Relaxed structures from a DFT study of O2 adsorbed on bare MgO(100)

They can include metastable forms and reference structures, such as a clean host or a free molecule. Learned potentials proposed many of the starting structures, and made any amorphous part.

A slab (Mg48O50, net moment 2 μB), relaxed in r2SCAN+rVV10 with the first 32 atoms held:
98
Lattice="11.8655 0 0 0 11.8655 0 0 0 21" pbc="T T F"
O 1.464 1.476 5
O 4.431 1.476 5
O 7.397 1.476 5
O 10.364 1.476 5
Mg 2.948 2.96 5.04
Mg 5.915 2.96 5.04
Mg 8.881 2.96 5.04
Mg 11.847 2.96 5.04
O 1.464 4.442 5
O 4.431 4.442 5
O 7.397 4.442 5
O 10.364 4.442 5
Mg 2.948 5.926 5.04
Mg 5.915 5.926 5.04
Mg 8.881 5.926 5.04
Mg 11.847 5.926 5.04
O 1.464 7.408 5
O 4.431 7.408 5
O 7.397 7.408 5
O 10.364 7.408 5
Mg 2.948 8.892 5.04
Mg 5.915 8.892 5.04
Mg 8.881 8.892 5.04
Mg 11.847 8.892 5.04
O 1.464 10.375 5
O 4.431 10.375 5
O 7.397 10.375 5
O 10.364 10.375 5
Mg 2.948 11.859 5.04
Mg 5.915 11.859 5.04
Mg 8.881 11.859 5.04
Mg 11.847 11.859 5.04
Mg 1.464 1.477 7.121
Mg 4.431 1.476 7.12
Mg 7.397 1.476 7.12
Mg 10.364 1.477 7.121
O 2.948 2.959 7.12
O 5.914 2.959 7.121
O 8.88 2.959 7.12
O 11.847 2.959 7.123
Mg 1.464 4.442 7.122
Mg 4.431 4.443 7.12
Mg 7.397 4.443 7.12
Mg 10.365 4.442 7.122
O 2.948 5.926 7.12
O 5.914 5.926 7.121
O 8.88 5.926 7.12
O 11.847 5.926 7.12
Mg 1.465 7.409 7.12
Mg 4.431 7.409 7.12
Mg 7.397 7.409 7.12
Mg 10.364 7.409 7.12
O 2.948 8.892 7.12
O 5.914 8.892 7.12
O 8.88 8.892 7.12
O 11.847 8.892 7.12
Mg 1.465 10.375 7.12
Mg 4.431 10.375 7.12
Mg 7.397 10.375 7.12
Mg 10.364 10.375 7.12
O 2.948 11.858 7.12
O 5.914 11.858 7.12
O 8.88 11.858 7.12
O 11.847 11.858 7.12
O 1.466 1.474 9.24
O 4.431 1.476 9.241
O 7.397 1.476 9.241
O 10.362 1.474 9.239
Mg 2.948 2.959 9.199
Mg 5.914 2.959 9.201
Mg 8.88 2.959 9.2
Mg 11.847 2.957 9.213
O 1.466 4.444 9.241
O 4.431 4.442 9.241
O 7.397 4.442 9.242
O 10.362 4.444 9.241
Mg 2.948 5.926 9.2
Mg 5.914 5.926 9.201
Mg 8.88 5.926 9.2
Mg 11.847 5.927 9.198
O 1.465 7.409 9.241
O 4.431 7.409 9.241
O 7.397 7.409 9.241
O 10.364 7.409 9.241
Mg 2.948 8.892 9.201
Mg 5.914 8.892 9.201
Mg 8.881 8.892 9.201
Mg 11.847 8.892 9.201
O 1.465 10.375 9.241
O 4.431 10.375 9.241
O 7.397 10.375 9.241
O 10.364 10.375 9.241
Mg 2.948 11.858 9.2
Mg 5.914 11.858 9.201
Mg 8.881 11.858 9.2
Mg 11.847 11.858 9.2
O 11.841 3.068 11.785
O 0.048 4.125 12.363

A slab (Mg48O50, net moment 2 μB), relaxed in r2SCAN+rVV10 with the first 32 atoms held:
98
Lattice="11.8655 0 0 0 11.8655 0 0 0 21" pbc="T T F"
O 1.464 1.476 5
O 4.431 1.476 5
O 7.397 1.476 5
O 10.364 1.476 5
Mg 2.948 2.96 5.04
Mg 5.915 2.96 5.04
Mg 8.881 2.96 5.04
Mg 11.847 2.96 5.04
O 1.464 4.442 5
O 4.431 4.442 5
O 7.397 4.442 5
O 10.364 4.442 5
Mg 2.948 5.926 5.04
Mg 5.915 5.926 5.04
Mg 8.881 5.926 5.04
Mg 11.847 5.926 5.04
O 1.464 7.408 5
O 4.431 7.408 5
O 7.397 7.408 5
O 10.364 7.408 5
Mg 2.948 8.892 5.04
Mg 5.915 8.892 5.04
Mg 8.881 8.892 5.04
Mg 11.847 8.892 5.04
O 1.464 10.375 5
O 4.431 10.375 5
O 7.397 10.375 5
O 10.364 10.375 5
Mg 2.948 11.859 5.04
Mg 5.915 11.859 5.04
Mg 8.881 11.859 5.04
Mg 11.847 11.859 5.04
Mg 1.465 1.475 7.122
Mg 4.431 1.476 7.121
Mg 7.397 1.476 7.12
Mg 10.364 1.476 7.12
O 2.948 2.96 7.12
O 5.915 2.959 7.12
O 8.881 2.959 7.12
O 11.847 2.96 7.12
Mg 1.464 4.442 7.12
Mg 4.431 4.442 7.12
Mg 7.397 4.442 7.12
Mg 10.364 4.442 7.12
O 2.948 5.926 7.12
O 5.914 5.926 7.12
O 8.881 5.926 7.12
O 11.847 5.926 7.121
Mg 1.464 7.409 7.12
Mg 4.431 7.409 7.12
Mg 7.397 7.409 7.12
Mg 10.364 7.409 7.12
O 2.948 8.892 7.12
O 5.915 8.892 7.12
O 8.881 8.892 7.12
O 11.847 8.892 7.12
Mg 1.465 10.376 7.122
Mg 4.431 10.376 7.121
Mg 7.397 10.375 7.12
Mg 10.364 10.375 7.12
O 2.948 11.858 7.123
O 5.915 11.858 7.12
O 8.881 11.858 7.12
O 11.846 11.858 7.12
O 1.463 1.478 9.241
O 4.433 1.478 9.24
O 7.398 1.476 9.241
O 10.364 1.476 9.241
Mg 2.948 2.959 9.199
Mg 5.914 2.959 9.2
Mg 8.881 2.959 9.201
Mg 11.847 2.959 9.2
O 1.465 4.443 9.241
O 4.431 4.443 9.241
O 7.397 4.443 9.241
O 10.364 4.442 9.241
Mg 2.948 5.926 9.2
Mg 5.914 5.926 9.201
Mg 8.881 5.926 9.201
Mg 11.847 5.926 9.201
O 1.465 7.409 9.241
O 4.431 7.409 9.241
O 7.397 7.409 9.241
O 10.364 7.409 9.241
Mg 2.948 8.892 9.199
Mg 5.914 8.892 9.2
Mg 8.881 8.892 9.201
Mg 11.847 8.892 9.2
O 1.462 10.374 9.241
O 4.433 10.373 9.239
O 7.398 10.375 9.241
O 10.363 10.375 9.241
Mg 2.95 11.858 9.213
Mg 5.915 11.858 9.2
Mg 8.88 11.858 9.2
Mg 11.845 11.858 9.198
O 2.825 11.856 11.785
O 1.761 11.859 12.354

A slab (Mg48O50, net moment 2 μB), relaxed in r2SCAN+rVV10 with the first 32 atoms held:
98
Lattice="11.8655 0 0 0 11.8655 0 0 0 21" pbc="T T F"
O 1.464 1.476 5
O 4.431 1.476 5
O 7.397 1.476 5
O 10.364 1.476 5
Mg 2.948 2.96 5.04
Mg 5.915 2.96 5.04
Mg 8.881 2.96 5.04
Mg 11.847 2.96 5.04
O 1.464 4.442 5
O 4.431 4.442 5
O 7.397 4.442 5
O 10.364 4.442 5
Mg 2.948 5.926 5.04
Mg 5.915 5.926 5.04
Mg 8.881 5.926 5.04
Mg 11.847 5.926 5.04
O 1.464 7.408 5
O 4.431 7.408 5
O 7.397 7.408 5
O 10.364 7.408 5
Mg 2.948 8.892 5.04
Mg 5.915 8.892 5.04
Mg 8.881 8.892 5.04
Mg 11.847 8.892 5.04
O 1.464 10.375 5
O 4.431 10.375 5
O 7.397 10.375 5
O 10.364 10.375 5
Mg 2.948 11.859 5.04
Mg 5.915 11.859 5.04
Mg 8.881 11.859 5.04
Mg 11.847 11.859 5.04
Mg 1.464 1.475 7.121
Mg 4.431 1.476 7.12
Mg 7.397 1.476 7.12
Mg 10.365 1.476 7.122
O 2.948 2.959 7.12
O 5.914 2.959 7.12
O 8.88 2.96 7.12
O 11.847 2.96 7.12
Mg 1.465 4.442 7.12
Mg 4.431 4.442 7.12
Mg 7.397 4.442 7.12
Mg 10.364 4.443 7.12
O 2.948 5.926 7.12
O 5.914 5.926 7.12
O 8.881 5.926 7.12
O 11.847 5.926 7.12
Mg 1.465 7.409 7.12
Mg 4.431 7.409 7.12
Mg 7.397 7.409 7.12
Mg 10.364 7.409 7.12
O 2.948 8.892 7.12
O 5.914 8.892 7.12
O 8.88 8.892 7.12
O 11.847 8.892 7.12
Mg 1.464 10.376 7.12
Mg 4.431 10.375 7.12
Mg 7.397 10.375 7.12
Mg 10.364 10.376 7.121
O 2.948 11.858 7.12
O 5.914 11.858 7.12
O 8.88 11.858 7.12
O 11.847 11.859 7.123
O 1.467 1.478 9.24
O 4.431 1.476 9.241
O 7.397 1.476 9.241
O 10.362 1.478 9.241
Mg 2.948 2.959 9.201
Mg 5.914 2.959 9.201
Mg 8.881 2.959 9.2
Mg 11.847 2.96 9.199
O 1.465 4.443 9.241
O 4.431 4.443 9.241
O 7.397 4.443 9.241
O 10.364 4.443 9.241
Mg 2.948 5.926 9.201
Mg 5.914 5.926 9.201
Mg 8.881 5.926 9.201
Mg 11.847 5.926 9.2
O 1.465 7.409 9.241
O 4.431 7.409 9.241
O 7.397 7.409 9.241
O 10.364 7.409 9.241
Mg 2.948 8.892 9.2
Mg 5.914 8.892 9.2
Mg 8.88 8.892 9.2
Mg 11.847 8.892 9.199
O 1.467 10.374 9.24
O 4.431 10.375 9.24
O 7.397 10.375 9.241
O 10.362 10.374 9.24
Mg 2.948 11.858 9.2
Mg 5.914 11.858 9.2
Mg 8.879 11.858 9.198
Mg 11.849 11.858 9.213
O 11.727 11.833 11.807
O 10.652 0.043 12.349

A slab (Mg48O50, net moment 2 μB), relaxed in r2SCAN+rVV10 with the first 32 atoms held:
98
Lattice="11.8655 0 0 0 11.8655 0 0 0 21" pbc="T T F"
O 1.464 1.476 5
O 4.431 1.476 5
O 7.397 1.476 5
O 10.364 1.476 5
Mg 2.948 2.96 5.04
Mg 5.915 2.96 5.04
Mg 8.881 2.96 5.04
Mg 11.847 2.96 5.04
O 1.464 4.442 5
O 4.431 4.442 5
O 7.397 4.442 5
O 10.364 4.442 5
Mg 2.948 5.926 5.04
Mg 5.915 5.926 5.04
Mg 8.881 5.926 5.04
Mg 11.847 5.926 5.04
O 1.464 7.408 5
O 4.431 7.408 5
O 7.397 7.408 5
O 10.364 7.408 5
Mg 2.948 8.892 5.04
Mg 5.915 8.892 5.04
Mg 8.881 8.892 5.04
Mg 11.847 8.892 5.04
O 1.464 10.375 5
O 4.431 10.375 5
O 7.397 10.375 5
O 10.364 10.375 5
Mg 2.948 11.859 5.04
Mg 5.915 11.859 5.04
Mg 8.881 11.859 5.04
Mg 11.847 11.859 5.04
Mg 1.465 1.477 7.122
Mg 4.431 1.477 7.121
Mg 7.397 1.476 7.12
Mg 10.364 1.476 7.12
O 2.948 2.959 7.123
O 5.915 2.959 7.12
O 8.881 2.959 7.12
O 11.846 2.959 7.12
Mg 1.465 4.442 7.122
Mg 4.431 4.442 7.121
Mg 7.397 4.443 7.12
Mg 10.364 4.443 7.12
O 2.948 5.926 7.12
O 5.915 5.926 7.12
O 8.881 5.926 7.12
O 11.847 5.926 7.12
Mg 1.464 7.409 7.12
Mg 4.431 7.409 7.12
Mg 7.397 7.409 7.12
Mg 10.364 7.409 7.12
O 2.948 8.892 7.12
O 5.914 8.892 7.12
O 8.881 8.892 7.12
O 11.847 8.892 7.12
Mg 1.464 10.375 7.12
Mg 4.431 10.375 7.12
Mg 7.397 10.375 7.12
Mg 10.364 10.375 7.12
O 2.948 11.858 7.12
O 5.915 11.858 7.12
O 8.881 11.858 7.12
O 11.847 11.858 7.12
O 1.463 1.474 9.24
O 4.433 1.474 9.24
O 7.398 1.476 9.241
O 10.363 1.476 9.241
Mg 2.95 2.959 9.213
Mg 5.915 2.959 9.2
Mg 8.88 2.959 9.201
Mg 11.845 2.959 9.198
O 1.462 4.444 9.241
O 4.433 4.444 9.24
O 7.398 4.442 9.241
O 10.363 4.442 9.241
Mg 2.948 5.926 9.2
Mg 5.914 5.926 9.2
Mg 8.881 5.926 9.201
Mg 11.847 5.926 9.2
O 1.465 7.409 9.241
O 4.431 7.409 9.241
O 7.397 7.409 9.241
O 10.364 7.409 9.241
Mg 2.948 8.892 9.2
Mg 5.914 8.892 9.2
Mg 8.881 8.892 9.201
Mg 11.847 8.892 9.201
O 1.465 10.375 9.241
O 4.431 10.375 9.241
O 7.397 10.375 9.241
O 10.364 10.375 9.241
Mg 2.948 11.858 9.199
Mg 5.914 11.858 9.2
Mg 8.881 11.858 9.201
Mg 11.847 11.858 9.2
O 2.827 2.961 11.787
O 1.765 2.888 12.354

A slab (Mg48O50, net moment 2 μB), relaxed in r2SCAN+rVV10 with the first 32 atoms held:
98
Lattice="11.8655 0 0 0 11.8655 0 0 0 21" pbc="T T F"
O 1.46 1.48 5
O 4.43 1.48 5
O 7.4 1.48 5
O 10.36 1.48 5
Mg 2.95 2.96 5.04
Mg 5.92 2.96 5.04
Mg 8.88 2.96 5.04
Mg 11.85 2.96 5.04
O 1.46 4.44 5
O 4.43 4.44 5
O 7.4 4.44 5
O 10.36 4.44 5
Mg 2.95 5.93 5.04
Mg 5.92 5.93 5.04
Mg 8.88 5.93 5.04
Mg 11.85 5.93 5.04
O 1.46 7.41 5
O 4.43 7.41 5
O 7.4 7.41 5
O 10.36 7.41 5
Mg 2.95 8.89 5.04
Mg 5.92 8.89 5.04
Mg 8.88 8.89 5.04
Mg 11.85 8.89 5.04
O 1.46 10.38 5
O 4.43 10.38 5
O 7.4 10.38 5
O 10.36 10.38 5
Mg 2.95 11.86 5.04
Mg 5.92 11.86 5.04
Mg 8.88 11.86 5.04
Mg 11.85 11.86 5.04
Mg 1.464 1.478 7.12
Mg 4.432 1.478 7.119
Mg 7.399 1.478 7.122
Mg 10.364 1.478 7.119
O 2.948 2.961 7.121
O 5.915 2.961 7.121
O 8.88 2.961 7.123
O 11.847 2.961 7.122
Mg 1.464 4.443 7.119
Mg 4.432 4.443 7.118
Mg 7.399 4.443 7.121
Mg 10.364 4.443 7.118
O 2.948 5.927 7.119
O 5.916 5.927 7.119
O 8.88 5.928 7.121
O 11.846 5.927 7.12
Mg 1.465 7.411 7.124
Mg 4.431 7.411 7.123
Mg 7.399 7.41 7.123
Mg 10.364 7.41 7.121
O 2.948 8.893 7.121
O 5.916 8.893 7.119
O 8.88 8.893 7.121
O 11.847 8.893 7.12
Mg 1.465 10.377 7.12
Mg 4.431 10.377 7.12
Mg 7.399 10.377 7.121
Mg 10.364 10.377 7.118
O 2.948 11.861 7.12
O 5.915 11.861 7.12
O 8.88 11.86 7.122
O 11.847 11.86 7.121
O 1.465 1.478 9.241
O 4.431 1.478 9.241
O 7.397 1.478 9.242
O 10.364 1.478 9.242
Mg 2.948 2.961 9.2
Mg 5.914 2.961 9.201
Mg 8.881 2.961 9.202
Mg 11.847 2.961 9.201
O 1.465 4.444 9.241
O 4.431 4.444 9.24
O 7.397 4.444 9.242
O 10.364 4.444 9.242
Mg 2.948 5.925 9.198
Mg 5.915 5.926 9.2
Mg 8.881 5.927 9.201
Mg 11.847 5.927 9.2
O 1.463 7.408 9.24
O 4.433 7.408 9.24
O 7.398 7.41 9.242
O 10.364 7.41 9.242
Mg 2.948 8.896 9.213
Mg 5.915 8.894 9.2
Mg 8.881 8.894 9.201
Mg 11.847 8.894 9.199
O 1.463 10.378 9.239
O 4.433 10.379 9.238
O 7.398 10.377 9.241
O 10.364 10.377 9.241
Mg 2.948 11.861 9.199
Mg 5.914 11.86 9.2
Mg 8.881 11.86 9.201
Mg 11.847 11.86 9.2
O 2.957 8.767 11.786
O 2.882 7.705 12.351
